Relaxed point defects in Hf7N4O8 (P-1)

Each is one defect in a periodic cell, named by the atoms that it adds and removes. Nearby atoms may have rearranged, and its site needn't be the most stable one. Unless it was free, the lattice is the bulk crystal's, which may come from another functional.

One Hf vacancy (Hf41N24O48), relaxed in r2SCAN:
113
Lattice="-6.1374 -7.4099 5.8258 -18.5014 -7.4303 5.7081 2.9164 3.5901 -17.7491" pbc="T T T"
O -2.124 0.535 -15.319
O 0.181 2.039 -15.229
O -0.881 0.004 -13.108
Hf -5.306 -1.214 -12.728
N -2.901 -1.71 -12.442
N -5.157 -3.302 -12.33
N -9.381 -1.832 -12.334
N -12.028 -3.33 -12.237
N -13.161 -3.688 -11.874
Hf -3.206 -3.714 -11.921
Hf -9.345 -3.908 -11.829
N -7.406 -4.351 -11.527
Hf -2.198 -0.236 -11.138
O -6.579 -1.435 -10.836
Hf -6.025 -3.345 -10.234
O -3.909 -3.461 -9.969
O -10.03 -3.834 -9.926
Hf -16.513 -6.374 -9.668
Hf -10.493 -6.066 -9.684
O -12.452 -5.642 -9.48
O -3.054 -0.649 -9.313
O -0.809 0.982 -9.1
O -7.537 -3.441 -8.583
O -5.354 -1.842 -8.585
Hf -9.441 -2.566 -8.45
Hf -3.132 -2.492 -8.299
O -15.756 -5.377 -8.073
O -9.593 -5.4 -7.933
Hf -13.635 -5.457 -7.719
Hf -7.497 -5.435 -7.695
O -13.385 -7.547 -7.201
O -1.9 -1.162 -7.023
Hf -6.206 -2.422 -6.787
Hf -17.605 -8.543 -6.722
N -10.108 -2.987 -6.569
N -3.948 -2.893 -6.479
N -12.32 -4.561 -6.438
N -6.183 -4.464 -6.422
Hf -10.335 -5.074 -6.042
Hf -4.158 -4.964 -6.023
N -10.671 -7.168 -5.657
N -16.764 -7.068 -5.665
N -14.561 -5.567 -5.648
N -8.333 -5.594 -5.578
Hf -14.607 -7.628 -5.378
Hf -3.214 -1.401 -5.192
O -18.867 -8.484 -5.043
O -7.524 -2.593 -4.9
Hf -13.224 -4.625 -4.424
Hf -7.021 -4.548 -4.364
O -11.112 -4.91 -4.079
O -4.925 -4.732 -4.081
Hf -17.57 -7.422 -3.76
Hf -11.352 -7.422 -3.759
O -15.405 -8.108 -3.544
O -13.189 -6.608 -3.509
O -1.869 -0.401 -3.399
O -4.057 -1.927 -3.349
O -17.591 -9.137 -2.696
O -8.516 -4.563 -2.56
O -6.312 -3.067 -2.647
O -19.92 -10.881 -2.468
Hf -10.396 -3.863 -2.424
Hf -4.17 -3.823 -2.377
O -10.575 -6.414 -2.065
O -16.728 -6.298 -2.134
Hf -14.663 -6.65 -1.823
Hf -8.467 -6.629 -1.733
O -14.205 -8.638 -1.313
Hf -18.519 -9.904 -1.07
O -2.789 -2.403 -1.116
Hf -7.18 -3.65 -0.858
N -13.355 -5.655 -0.553
N -7.147 -5.69 -0.451
N -11.108 -4.191 -0.535
N -4.922 -4.08 -0.489
Hf -17.529 -6.27 -0.173
Hf -11.364 -6.281 -0.13
N -17.796 -8.357 0.219
N -15.529 -6.814 0.22
N -11.591 -8.358 0.315
N -9.378 -6.745 0.337
Hf -15.523 -8.893 0.468
Hf -4.088 -2.609 0.704
O -19.852 -10.065 0.87
O -8.496 -3.844 0.944
Hf -14.247 -5.812 1.49
Hf -8.02 -5.751 1.557
O -12.188 -6.165 1.821
O -5.94 -6.032 1.902
Hf -18.584 -8.74 2.054
Hf -12.314 -8.629 2.19
O -16.365 -9.455 2.289
O -14.175 -7.818 2.403
O -20.813 -12.037 3.125
O -18.608 -10.563 3.123
O -7.327 -4.214 3.237
O -9.51 -5.869 3.318
Hf -5.168 -4.851 3.434
Hf -11.457 -5.192 3.526
Hf -15.778 -7.987 3.774
O -17.836 -7.881 3.791
O -11.544 -7.566 3.866
Hf -9.439 -7.869 4.14
O -15.367 -9.778 4.692
Hf -19.424 -11.024 4.961
N -12.707 -9.48 6.136
N -18.538 -9.434 6.253
Hf -16.494 -10.17 6.546
O -20.737 -11.192 6.779
O -17.453 -10.91 8.186
O -21.952 -13.345 8.892
O -19.704 -11.805 9.084
